Relaxed structures from a DFT study of a Si dangling bond (backed by three O) near the interface of SiO2 on Si0.75Ge0.25(110) strained to Si

They can include metastable forms and reference structures, such as a clean host or a free molecule. Learned potentials proposed many of the starting structures, and made any amorphous part.

A periodic cell (Ge24H5O73Si128, charge +1), relaxed in HSE06:
230
Lattice="10.8886 0 0 0 11.5491 0 -0.1192 0.8476 31.2664" pbc="T T T"
Si 1.474 0.329 0.641
Si 7.943 2.247 0.614
Si 1.503 4.114 0.576
Si 7.966 6.13 0.656
Si 1.556 7.927 0.716
Si 6.67 0.274 0.777
Si 2.881 2.219 0.783
Si 2.871 6.036 0.783
Si 2.768 9.93 0.759
Si 8.077 9.949 0.818
Si 6.68 4.191 0.863
Si 6.705 8.072 0.931
Si 0.004 0.341 2.526
Si 9.496 2.24 2.453
Si 0.018 4.149 2.472
Si 9.509 6.059 2.47
Ge 0.008 8.001 2.556
Si 9.534 9.973 2.635
Si 5.401 0.274 2.743
Si 4.022 9.948 2.733
Si 4.056 2.18 2.782
Ge 5.411 4.126 2.842
Si 4.052 6.045 2.778
Ge 5.385 8.009 2.864
Si 8.176 2.213 4.471
Si 1.29 4.178 4.499
Si 8.208 6.067 4.499
Si 1.239 0.299 4.558
Si 6.794 0.319 4.612
Ge 2.627 2.218 4.649
Si 2.659 6.069 4.631
Si 1.304 7.976 4.601
Ge 8.188 9.933 4.619
Si 6.878 4.143 4.675
Si 6.839 7.967 4.711
Ge 2.652 9.937 4.655
Si 10.857 0.262 6.523
Ge 9.473 2.184 6.488
Ge -0.015 4.164 6.503
Si 4.083 6.062 6.518
Si 9.509 6.107 6.466
Si -0.019 8.002 6.545
Si 5.462 0.278 6.556
Ge 4.083 2.229 6.598
Si 5.475 4.166 6.559
Si 5.435 7.99 6.593
Si 4.088 9.92 6.579
Si 9.519 9.909 6.591
Ge 8.129 6.079 8.423
Ge 1.351 0.282 8.481
Si 6.793 0.28 8.488
Si 2.704 2.237 8.536
Si 8.123 2.204 8.469
Si 1.338 4.12 8.488
Si 6.779 4.119 8.493
Ge 2.716 6.066 8.48
Si 1.34 8.014 8.474
Si 6.752 8.023 8.538
Si 2.742 9.888 8.511
Si 8.147 9.914 8.502
Si -0.036 0.283 10.441
Si 9.487 2.197 10.392
Si -0.013 4.093 10.412
Si 4.078 6.099 10.43
Ge 9.548 6.075 10.402
Si 0.018 8.036 10.428
Si 9.513 9.914 10.415
Ge 5.404 11.825 10.446
Si 4.013 2.213 10.467
Ge 5.416 4.137 10.454
Si 5.431 7.998 10.485
Si 4.037 9.871 10.477
Si 8.129 2.198 12.316
Ge 2.669 6.075 12.344
Si 2.677 2.193 12.392
Si 1.318 4.106 12.351
Si 6.783 4.1 12.404
Ge 8.134 6.061 12.388
Si 1.305 8.033 12.403
Si 6.744 8.001 12.436
Si 2.707 9.909 12.421
Ge 8.159 9.909 12.387
Si 1.345 11.812 12.357
Si 6.773 11.843 12.406
Ge 9.517 2.219 14.245
Si 4.053 2.171 14.298
Si 5.417 4.073 14.31
Si 0.005 4.154 14.293
Ge 4.099 6.072 14.314
Si 9.532 6.069 14.312
Si -0.034 7.99 14.348
Ge 0.013 11.784 14.345
Si 5.418 11.829 14.333
Si 5.423 8.041 14.388
Si 4.029 9.927 14.392
Si 9.482 9.872 14.375
Si 1.453 4.092 16.146
Si 6.736 4.09 16.234
Si 2.711 6.036 16.232
Ge 8.074 6.055 16.201
Si 2.773 2.161 16.253
Ge 8.198 2.194 16.266
Si 8.08 9.914 16.265
Si 1.344 11.848 16.336
Si 6.751 11.827 16.273
Ge 1.297 7.977 16.357
Si 6.694 8.028 16.374
Si 2.703 9.93 16.377
Si 0.194 4.186 18.07
Si 9.512 5.92 18.063
Si 4.026 5.999 18.148
Si 4.109 2.178 18.2
Si 9.669 2.319 18.174
Si 5.423 4.11 18.18
Si 10.651 7.962 18.246
Si 9.401 9.964 18.184
Si 5.454 11.798 18.242
Si 5.267 7.957 18.321
Si -0.038 11.804 18.267
Si 3.985 9.985 18.385
H 3.188 2.189 19.373
O 8.628 2.731 19.388
O 8.616 5.473 19.383
O 6.372 4.101 19.532
O 1.063 4.329 19.482
O 3.089 6.023 19.499
O 8.515 10.103 19.577
O 0.846 11.582 19.643
O 6.421 11.72 19.584
O 6.067 7.675 19.758
O 3.111 10.265 19.775
Si 7.935 4.1 19.907
Si 1.94 5.346 20.391
Si 0.283 7.896 20.516
Si 7.413 10.833 20.493
Si 1.751 10.631 20.588
O 1.035 6.534 21.004
O 1.056 9.236 21.007
H 9.854 7.91 21.178
Si 6.104 8.148 21.286
O 6.636 9.675 21.323
O 8.137 4.07 21.489
O 2.615 4.544 21.609
O 8.076 11.81 21.6
O 4.658 8.151 22.03
O 1.899 11.408 22
O 7 7.129 22.202
O 3.066 2.084 22.434
O 5.019 3.877 22.577
Si 3.409 3.647 22.652
Si 8.709 4.505 22.901
O 9.196 6.056 22.97
Si 7.76 0.754 23.1
Si 2.119 0.984 23.132
O 6.634 1.894 23.128
O 9.995 3.642 23.316
Si 8.138 7.207 23.348
O 8.503 8.789 23.457
Si 6.113 3.323 23.647
Si 4.523 8.3 23.63
O 0.771 1.667 23.734
O 9.113 1.222 23.824
O 7.418 4.267 23.878
O 3.387 9.355 24.014
O 7.171 11.089 23.973
Si 10.251 2.299 24.174
O 2.947 3.962 24.18
O 5.952 8.802 24.247
O 4.089 6.872 24.268
Si 7.375 9.57 24.355
H 0.597 9.771 24.438
O 2.844 11.846 24.414
O 7.84 6.867 24.955
Si 2.669 10.37 25.043
O 5.328 3.208 25.068
O 1.109 9.97 25.223
Si 3.847 3.697 25.505
O 10.088 2.727 25.745
Si 3.403 6.556 25.7
O 1.782 6.716 25.683
O 7.983 9.495 25.869
Si 8.762 6.621 26.24
O 3.89 5.126 26.255
O 10.187 7.352 26.286
O 3.162 2.605 26.455
O 9.001 5.069 26.486
O 3.356 10.241 26.515
O 3.912 7.624 26.766
Si 0.788 7.083 26.901
Si 9.431 3.558 26.96
O 5.728 9.319 27.099
Si 7.28 9.163 27.25
Si 4.147 9.096 27.325
O 7.823 7.456 27.542
O 8.093 2.897 27.597
O 1.297 1.361 27.844
O 1.287 8.354 27.764
Si 2.591 2.321 27.926
O 0.759 5.886 27.962
O 10.445 3.665 28.21
O 7.683 10.135 28.445
O 2.144 3.718 28.621
O 9.86 11.82 28.577
O 7.39 5.121 28.712
O 3.726 1.59 28.82
Si 0.766 4.537 28.828
O 9.97 9.217 28.786
Si 7.41 3.504 28.939
O 3.893 9.028 28.919
Si 7.307 6.664 29.036
Si 0.677 9.14 29.031
Si 0.527 12.085 28.99
O 5.879 3.042 29.057
O 5.819 7.222 29.134
O 1.258 10.641 29.106
Si 9.085 10.514 29.151
Si 4.79 2.178 29.883
Si 4.702 8.084 29.962
O 8.27 3.132 30.263
O 8.261 7.071 30.262
O 0.589 1.267 30.431
O 0.569 4.883 30.391
O 0.85 8.448 30.464
O 5.574 1.021 30.694
O 3.737 7.047 30.714
O 8.887 10.714 30.72
O 3.971 3.108 30.914
H 3.591 10.818 30.885
H 5.62 5.088 30.977
O 5.504 9.051 30.951

A periodic cell (Ge24H5O73Si128, net moment 1 μB), relaxed in HSE06:
230
Lattice="10.8886 0 0 0 11.5491 0 -0.1192 0.8476 31.2664" pbc="T T T"
Si 1.5 0.324 0.641
Si 1.51 4.098 0.554
Si 7.966 6.082 0.639
Si 7.934 2.168 0.651
Si 2.862 6.042 0.683
Si 1.466 7.905 0.666
Si 2.729 9.884 0.727
Si 2.902 2.207 0.788
Si 6.71 8.038 0.85
Si 8.066 9.943 0.813
Si 6.629 0.226 0.867
Si 6.684 4.14 0.851
Si 0.002 0.307 2.516
Si 9.496 2.207 2.468
Si 0.018 4.125 2.46
Si 9.493 6.026 2.471
Ge 0.013 7.954 2.579
Si 9.539 9.93 2.622
Si 4.026 6.051 2.717
Si 3.99 9.91 2.71
Si 5.347 0.252 2.795
Si 4.049 2.185 2.799
Ge 5.404 4.129 2.824
Ge 5.394 7.998 2.803
Si 1.234 0.273 4.548
Si 8.16 2.197 4.47
Si 1.283 4.165 4.491
Si 8.203 6.047 4.498
Si 6.785 0.294 4.624
Si 2.667 6.05 4.606
Si 1.298 7.945 4.617
Ge 2.643 9.905 4.647
Ge 8.185 9.907 4.605
Ge 2.609 2.203 4.651
Si 6.861 4.133 4.669
Si 6.826 7.947 4.678
Si 10.849 0.245 6.513
Ge 9.466 2.171 6.482
Ge -0.021 4.154 6.496
Si 4.082 6.045 6.503
Si 9.497 6.093 6.466
Si 5.459 0.26 6.564
Ge 4.077 2.211 6.594
Si 5.471 4.148 6.559
Si 5.434 7.974 6.573
Si 10.862 7.983 6.553
Si 4.084 9.901 6.568
Si 9.512 9.891 6.582
Ge 8.122 6.066 8.421
Ge 1.346 0.268 8.471
Si 6.792 0.268 8.49
Si 2.701 2.224 8.533
Si 8.124 2.192 8.468
Si 1.335 4.109 8.48
Si 6.774 4.104 8.493
Ge 2.717 6.053 8.471
Si 1.338 8 8.476
Si 6.747 8.01 8.525
Si 2.74 9.875 8.502
Si 8.145 9.9 8.496
Si 9.488 2.189 10.389
Si -0.012 4.086 10.407
Si 4.077 6.09 10.427
Ge 9.546 6.065 10.395
Si 0.019 8.024 10.428
Si 9.513 9.902 10.41
Si -0.036 11.822 10.435
Ge 5.404 11.816 10.443
Si 4.01 2.204 10.465
Ge 5.415 4.126 10.457
Si 5.43 7.989 10.478
Si 4.035 9.862 10.468
Si 8.134 2.194 12.315
Si 1.32 4.103 12.346
Ge 2.676 6.069 12.348
Si 2.677 2.188 12.39
Si 6.784 4.095 12.408
Ge 8.136 6.055 12.381
Si 1.308 8.026 12.402
Si 6.744 7.995 12.433
Si 2.709 9.902 12.414
Ge 8.163 9.901 12.383
Si 1.345 11.805 12.351
Si 6.777 11.838 12.399
Ge 9.525 2.219 14.244
Si 4.057 2.172 14.294
Si 5.424 4.072 14.321
Si 0.013 4.156 14.291
Ge 4.102 6.07 14.327
Si 9.535 6.067 14.302
Si -0.025 7.983 14.349
Ge 0.019 11.781 14.341
Si 5.419 11.828 14.317
Si 5.428 8.038 14.391
Si 4.033 9.923 14.383
Si 9.486 9.865 14.372
Si 1.463 4.1 16.146
Si 6.744 4.091 16.25
Ge 8.078 6.058 16.188
Si 6.757 11.828 16.246
Si 2.782 2.169 16.251
Ge 8.205 2.195 16.262
Si 2.73 6.037 16.261
Si 8.079 9.911 16.256
Si 1.359 11.851 16.325
Ge 1.305 7.975 16.359
Si 6.691 8.024 16.386
Si 2.712 9.925 16.367
Si 9.52 5.939 18.044
Si 0.196 4.199 18.063
Si 4.121 2.181 18.197
Si 9.675 2.331 18.168
Si 5.452 4.106 18.217
Si 4.042 5.984 18.197
Si 10.657 7.978 18.244
Si 9.41 9.979 18.165
Si -0.028 11.817 18.249
Si 5.455 11.797 18.202
Si 5.284 7.948 18.363
Si 4 9.979 18.37
O 8.606 5.498 19.347
H 3.199 2.178 19.37
O 8.645 2.752 19.383
O 1.048 4.345 19.481
O 6.431 11.73 19.526
O 6.397 4.098 19.572
O 3.119 5.967 19.555
O 8.533 10.128 19.557
O 0.859 11.595 19.615
O 3.127 10.288 19.745
O 6.089 7.685 19.796
Si 7.971 4.124 19.925
Si 1.919 5.339 20.422
Si 0.287 7.93 20.52
Si 7.425 10.87 20.459
Si 1.775 10.66 20.57
O 1.03 6.56 20.99
O 1.084 9.263 20.981
H 9.862 7.96 21.187
Si 6.114 8.198 21.324
O 6.656 9.72 21.295
O 8.267 4.129 21.486
O 8.072 11.903 21.516
O 2.502 4.52 21.672
O 1.958 11.47 21.945
O 4.639 8.229 22.004
O 6.994 7.224 22.292
O 3.08 2.11 22.578
O 4.949 3.972 22.575
Si 3.354 3.692 22.736
Si 8.72 4.6 22.94
Si 7.699 0.833 23.013
O 6.607 2.012 23.023
O 9.182 6.158 23.009
Si 2.076 0.984 23.152
O 9.956 3.714 23.45
Si 8.105 7.275 23.487
O 0.701 1.689 23.635
Si 6.081 3.415 23.604
Si 4.457 8.347 23.609
O 8.427 8.865 23.659
O 9.033 1.27 23.78
O 7.362 4.382 23.813
O 7.023 11.16 23.79
O 3.23 9.305 23.98
Si 10.206 2.29 24.18
O 4.107 6.881 24.216
O 5.838 8.915 24.25
O 2.937 4.058 24.266
Si 7.241 9.709 24.412
O 2.684 11.791 24.459
H 0.405 9.201 24.823
O 0.809 10.067 24.838
O 5.34 3.281 25.046
O 7.84 6.852 25.049
Si 2.404 10.28 24.972
Si 3.895 3.809 25.557
Si 3.606 6.709 25.75
O 10.12 2.542 25.785
O 2.005 6.966 25.863
O 7.616 9.916 25.971
O 10.294 7.152 26.14
O 9.066 4.884 26.34
O 4.003 5.244 26.304
Si 8.813 6.478 26.291
O 3.259 2.7 26.524
O 2.893 10.041 26.503
O 4.371 7.851 26.583
Si 0.809 7.045 26.944
Si 9.467 3.445 26.958
Si 6.792 10.904 26.986
O 5.336 10.269 27.2
Si 4.087 9.28 27.284
O 8.141 2.805 27.643
O 8.136 7.039 27.641
O 1.391 1.317 27.816
O 0.89 5.781 27.917
O 1.008 8.323 27.896
Si 2.661 2.297 27.955
O 10.49 3.604 28.204
O 7.498 10.902 28.445
O 9.886 12.043 28.575
O 2.183 3.645 28.718
O 9.694 9.447 28.735
O 3.759 1.512 28.847
Si 0.802 4.473 28.831
O 3.869 8.891 28.843
O 7.389 4.96 28.939
Si 7.467 3.364 29.008
Si 7.428 6.556 29.003
Si 0.558 12.133 28.984
O 5.946 2.854 29.101
O 5.923 7.146 29.092
Si 0.367 9.197 29.074
O 1.127 10.625 29.146
Si 8.946 10.833 29.108
Si 4.809 2.082 29.932
Si 4.769 7.994 29.854
O 8.316 2.928 30.328
O 8.315 6.987 30.302
O 0.68 1.333 30.414
O 0.56 4.861 30.382
O 0.493 8.527 30.534
O 3.78 6.994 30.659
O 8.848 10.922 30.71
O 5.516 0.923 30.805
O 3.996 3.061 30.928
O 5.517 9 30.869
H 3.56 10.751 30.86
H 5.588 5.031 31.004

A periodic cell (Ge24H5O73Si128, charge -1), relaxed in HSE06:
230
Lattice="10.8886 0 0 0 11.5491 0 -0.1192 0.8476 31.2664" pbc="T T T"
Si 1.494 0.32 0.635
Si 7.933 2.16 0.65
Si 1.506 4.088 0.553
Si 7.959 6.086 0.637
Si 1.463 7.898 0.64
Si 2.858 6.032 0.679
Si 2.724 9.879 0.711
Si 2.9 2.199 0.788
Si 6.687 4.136 0.847
Si 6.702 8.041 0.834
Si 8.076 9.937 0.767
Si 6.631 0.214 0.854
Si -0.003 0.298 2.512
Si 9.493 2.2 2.469
Si 0.011 4.121 2.458
Si 9.49 6.025 2.468
Ge 0.013 7.952 2.564
Si 9.527 9.923 2.603
Si 4.025 6.051 2.715
Si 3.986 9.906 2.698
Si 5.351 0.244 2.788
Si 4.055 2.179 2.795
Ge 5.404 4.127 2.82
Ge 5.395 7.998 2.796
Si 1.231 0.268 4.542
Si 8.157 2.192 4.468
Si 1.283 4.162 4.485
Si 8.201 6.045 4.495
Si 6.784 0.287 4.619
Ge 2.609 2.198 4.643
Si 2.666 6.049 4.602
Si 1.295 7.943 4.607
Ge 2.642 9.902 4.639
Ge 8.186 9.902 4.595
Si 6.859 4.131 4.666
Si 6.823 7.945 4.674
Si 10.849 0.242 6.508
Ge 9.464 2.168 6.479
Ge -0.021 4.151 6.49
Si 4.08 6.043 6.5
Si 9.496 6.091 6.461
Si 10.862 7.981 6.546
Si 5.458 0.256 6.559
Ge 4.075 2.208 6.588
Si 5.47 4.146 6.555
Si 5.433 7.971 6.569
Si 4.082 9.898 6.562
Si 9.51 9.888 6.575
Ge 8.122 6.064 8.416
Ge 1.345 0.267 8.467
Si 6.791 0.265 8.485
Si 2.702 2.222 8.529
Si 8.124 2.19 8.465
Si 1.334 4.107 8.476
Si 6.773 4.102 8.49
Ge 2.717 6.051 8.468
Si 1.337 7.998 8.47
Si 6.746 8.009 8.522
Si 2.74 9.873 8.498
Si 8.146 9.898 8.491
Si 9.488 2.188 10.387
Si -0.011 4.085 10.403
Si 4.077 6.089 10.424
Ge 9.545 6.064 10.39
Si 0.02 8.024 10.424
Si 9.513 9.901 10.405
Si -0.035 11.821 10.432
Ge 5.405 11.815 10.439
Si 4.01 2.203 10.461
Ge 5.417 4.126 10.455
Si 5.431 7.989 10.477
Si 4.035 9.861 10.466
Si 8.136 2.194 12.314
Si 1.32 4.103 12.343
Ge 2.677 6.069 12.346
Si 1.345 11.805 12.35
Si 2.678 2.188 12.387
Si 6.785 4.095 12.406
Ge 8.139 6.056 12.378
Si 1.308 8.026 12.399
Si 6.745 7.995 12.433
Si 2.71 9.902 12.413
Ge 8.165 9.901 12.38
Si 6.777 11.837 12.393
Ge 9.525 2.22 14.245
Si 4.058 2.173 14.29
Si 5.426 4.073 14.32
Si 0.014 4.157 14.289
Ge 4.104 6.071 14.324
Si 9.536 6.069 14.299
Si -0.022 7.985 14.347
Ge 0.022 11.781 14.341
Si 5.42 11.828 14.31
Si 5.431 8.04 14.395
Si 4.033 9.923 14.383
Si 9.488 9.865 14.37
Si 1.465 4.103 16.142
Si 2.786 2.172 16.247
Si 6.744 4.093 16.249
Ge 8.079 6.06 16.183
Si 6.757 11.829 16.238
Ge 8.205 2.195 16.264
Si 2.733 6.04 16.257
Si 8.081 9.913 16.254
Si 1.364 11.853 16.325
Ge 1.308 7.978 16.36
Si 6.691 8.026 16.394
Si 2.719 9.927 16.373
Si 9.522 5.942 18.038
Si 0.198 4.201 18.06
Si 4.125 2.183 18.193
Si 9.676 2.334 18.172
Si 5.453 4.11 18.219
Si 4.042 5.989 18.195
Si 10.658 7.979 18.243
Si 9.416 9.983 18.162
Si -0.022 11.82 18.25
Si 5.462 11.8 18.198
Si 5.289 7.947 18.381
Si 4.009 9.981 18.38
O 8.601 5.505 19.331
H 3.199 2.177 19.362
O 8.65 2.765 19.382
O 1.053 4.341 19.473
O 3.105 5.978 19.54
O 6.459 11.751 19.498
O 6.401 4.1 19.567
O 8.547 10.141 19.55
O 0.867 11.592 19.61
O 3.131 10.294 19.746
O 6.081 7.668 19.808
Si 7.974 4.135 19.933
Si 1.921 5.337 20.421
Si 0.281 7.925 20.525
Si 7.436 10.887 20.456
Si 1.777 10.659 20.577
O 1.02 6.551 20.983
O 1.087 9.255 20.963
H 9.853 7.957 21.181
O 6.644 9.729 21.244
Si 6.123 8.205 21.338
O 8.275 4.157 21.485
O 8.08 11.924 21.5
O 2.519 4.519 21.657
O 1.948 11.461 21.949
O 4.655 8.228 22.023
O 7.03 7.241 22.28
O 3.062 2.103 22.546
O 4.953 3.943 22.564
Si 3.358 3.677 22.729
Si 7.694 0.803 23.024
O 6.614 1.996 23.024
Si 8.716 4.603 22.957
O 9.181 6.158 23.034
Si 2.075 0.979 23.16
O 9.943 3.694 23.445
Si 8.108 7.291 23.515
O 0.699 1.682 23.637
Si 6.079 3.392 23.611
Si 4.486 8.348 23.639
O 8.444 8.864 23.712
O 7.011 11.096 23.706
O 9.037 1.241 23.777
O 7.352 4.371 23.811
O 3.265 9.323 23.988
Si 10.196 2.271 24.184
O 4.092 6.878 24.217
O 2.928 4.041 24.25
O 5.875 8.872 24.267
Si 7.258 9.723 24.501
O 2.71 11.802 24.455
O 0.848 10.104 24.836
O 5.326 3.283 25.041
H 0.39 9.276 24.975
Si 2.445 10.291 24.995
O 7.823 6.824 25.06
Si 3.88 3.798 25.551
O 10.12 2.537 25.785
Si 3.59 6.704 25.752
O 1.984 6.951 25.856
O 7.608 9.997 26.017
O 10.285 7.156 26.143
O 9.083 4.883 26.335
O 3.974 5.23 26.298
Si 8.809 6.475 26.295
O 3.23 2.694 26.512
O 2.931 10.041 26.516
O 4.35 7.824 26.597
Si 0.801 7.054 26.946
Si 6.706 11.208 26.931
Si 9.47 3.443 26.957
Si 4.141 9.277 27.302
O 5.413 10.172 27.29
O 8.148 2.829 27.657
O 8.141 7.021 27.654
O 1.386 1.318 27.829
O 0.884 5.803 27.941
O 0.998 8.342 27.882
Si 2.656 2.296 27.951
O 10.505 3.605 28.195
O 7.456 10.942 28.464
O 9.881 12.048 28.573
O 2.19 3.652 28.716
O 9.685 9.458 28.72
Si 0.807 4.477 28.826
O 3.755 1.523 28.85
O 3.821 8.835 28.852
Si 7.476 3.363 29.018
O 7.408 4.962 28.991
Si 7.434 6.559 29.014
Si 0.541 12.131 28.986
O 5.949 2.881 29.141
O 5.924 7.128 29.123
Si 0.348 9.21 29.061
Si 8.894 10.84 29.064
O 1.122 10.63 29.171
Si 4.753 7.978 29.848
Si 4.808 2.083 29.928
O 8.33 2.919 30.341
O 8.324 7 30.314
O 0.674 1.342 30.419
O 0.559 4.848 30.386
O 0.487 8.517 30.52
O 3.788 6.958 30.675
O 8.886 10.909 30.7
O 5.494 0.923 30.818
O 3.991 3.059 30.935
O 5.477 8.984 30.889
H 3.563 10.752 30.852
H 5.576 5.024 31.016
